Relaxed structures: Fm-3m Pt(110) on Fd-3m Ge(111)

5 cells of Pt(110) on 4 of Ge(111), with [001] along [10-1]; the film is strained by +1.7% and −0.4% in the plane and −0.6% along its normal. The learned potential PET-MAD placed the film on the substrate, for up to three pairs of terminations. DFT then relaxed up to 6 Å on each side of the interface, with the rest of the substrate held and the rest of the film rigid, and the same atoms of each slab alone.

The interface (Ge56H4Pt45), relaxed in r2SCAN+rVV10:
105
Lattice="4.0008 0 0 0 13.8592 0 0 0 48" pbc="T T F"
H 2.011 1.156 6.619
H 0.011 4.621 6.619
H 2.011 8.085 6.619
H 0.011 11.55 6.619
Ge 2.009 1.157 8.16
Ge 0.009 4.622 8.16
Ge 2.009 8.086 8.16
Ge 0.009 11.551 8.16
Ge 0.008 2.312 8.94
Ge 2.008 5.776 8.94
Ge 0.008 9.241 8.94
Ge 2.008 12.706 8.94
Ge 0.007 2.311 11.385
Ge 2.008 5.775 11.385
Ge 0.007 9.24 11.385
Ge 2.008 12.705 11.385
Ge 0.007 0 12.207
Ge 2.007 3.465 12.207
Ge 0.007 6.93 12.207
Ge 2.007 10.395 12.207
Ge 0 0 14.656
Ge 2 3.465 14.656
Ge 0 6.93 14.656
Ge 2 10.394 14.656
Ge 2 1.155 15.473
Ge 0 4.62 15.473
Ge 2 8.085 15.473
Ge 0 11.549 15.473
Ge 2 1.155 17.922
Ge 0 4.62 17.922
Ge 2 8.085 17.922
Ge 0 11.549 17.922
Ge 0 2.31 18.739
Ge 2 5.775 18.739
Ge 0 9.239 18.739
Ge 2 12.704 18.739
Ge 0 2.31 21.189
Ge 2 5.775 21.189
Ge 0 9.239 21.189
Ge 2 12.704 21.189
Ge 0 0 22.006
Ge 2 3.465 22.006
Ge 0 6.93 22.006
Ge 2 10.394 22.006
Ge 3.991 6.875 24.447
Ge 0.01 13.855 24.415
Ge 2.009 3.521 24.536
Ge 2.045 10.435 24.48
Ge 1.989 8.079 25.135
Ge 2.009 1.154 25.155
Ge 0.051 11.606 25.364
Ge 0.01 4.627 25.509
Ge 1.814 8.063 27.524
Ge 1.979 1.102 27.567
Ge 3.505 11.485 27.8
Ge 3.955 4.63 28.236
Ge 3.8 9.162 28.296
Ge 3.978 2.036 28.522
Ge 1.991 6.064 28.899
Ge 2.124 13.106 29.3
Pt 0.24 11.736 30.171
Pt 0.025 6.227 30.415
Pt 0.028 0.616 30.505
Pt 0.024 3.431 30.505
Pt 0.085 9.007 30.617
Pt 2.035 2.026 31.833
Pt 2.036 4.816 31.807
Pt 2.063 7.599 31.808
Pt 2.113 10.38 31.761
Pt 2.077 13.102 31.863
Pt 0.049 3.436 33.219
Pt 0.058 6.202 33.209
Pt 0.087 11.709 33.158
Pt 0.059 0.656 33.262
Pt 0.072 8.953 33.269
Pt 2.059 2.041 34.608
Pt 2.06 4.806 34.592
Pt 2.064 7.571 34.603
Pt 2.074 10.36 34.581
Pt 2.068 13.115 34.587
Pt 0.064 0.65 35.981
Pt 0.064 3.422 35.981
Pt 0.064 6.193 35.981
Pt 0.064 8.965 35.981
Pt 0.064 11.737 35.981
Pt 2.065 2.035 37.335
Pt 2.065 4.807 37.335
Pt 2.065 7.579 37.335
Pt 2.065 10.35 37.335
Pt 2.065 13.122 37.335
Pt 0.067 0.648 38.7
Pt 0.067 3.42 38.7
Pt 0.067 6.192 38.7
Pt 0.067 8.964 38.7
Pt 0.067 11.736 38.7
Pt 2.071 2.031 40.208
Pt 2.071 4.803 40.208
Pt 2.071 7.575 40.208
Pt 2.071 10.347 40.208
Pt 2.071 13.119 40.208
Pt 0.072 0.644 41.352
Pt 0.072 3.416 41.352
Pt 0.072 6.188 41.352
Pt 0.072 8.96 41.352
Pt 0.072 11.731 41.352

The strained slab of Fm-3m Pt(110) alone (Pt45), relaxed in r2SCAN+rVV10:
45
Lattice="4.0008 0 0 0 13.8592 0 0 0 24" pbc="T T F"
Pt 0.072 0.648 6.657
Pt 0.072 3.42 6.657
Pt 0.072 6.191 6.657
Pt 0.072 8.963 6.657
Pt 0.072 11.735 6.657
Pt 2.071 2.033 7.785
Pt 2.071 4.804 7.785
Pt 2.071 7.576 7.785
Pt 2.071 10.348 7.785
Pt 2.071 13.12 7.785
Pt 0.067 0.644 9.296
Pt 0.067 3.416 9.296
Pt 0.067 6.188 9.296
Pt 0.067 8.96 9.296
Pt 0.067 11.731 9.296
Pt 2.066 2.03 10.622
Pt 2.066 4.801 10.622
Pt 2.066 7.573 10.622
Pt 2.066 10.345 10.622
Pt 2.066 13.117 10.622
Pt 0.065 0.644 12.007
Pt 0.065 3.416 12.007
Pt 0.065 6.188 12.007
Pt 0.065 8.96 12.007
Pt 0.065 11.731 12.007
Pt 2.066 2.029 13.361
Pt 2.066 4.801 13.361
Pt 2.066 7.573 13.361
Pt 2.066 10.345 13.361
Pt 2.066 13.117 13.361
Pt 0.068 0.643 14.725
Pt 0.068 3.414 14.725
Pt 0.068 6.186 14.725
Pt 0.068 8.958 14.725
Pt 0.068 11.73 14.725
Pt 2.072 2.026 16.234
Pt 2.072 4.798 16.234
Pt 2.072 7.569 16.234
Pt 2.072 10.341 16.234
Pt 2.072 13.113 16.234
Pt 0.073 0.638 17.378
Pt 0.073 3.41 17.378
Pt 0.073 6.182 17.378
Pt 0.073 8.954 17.378
Pt 0.073 11.726 17.378
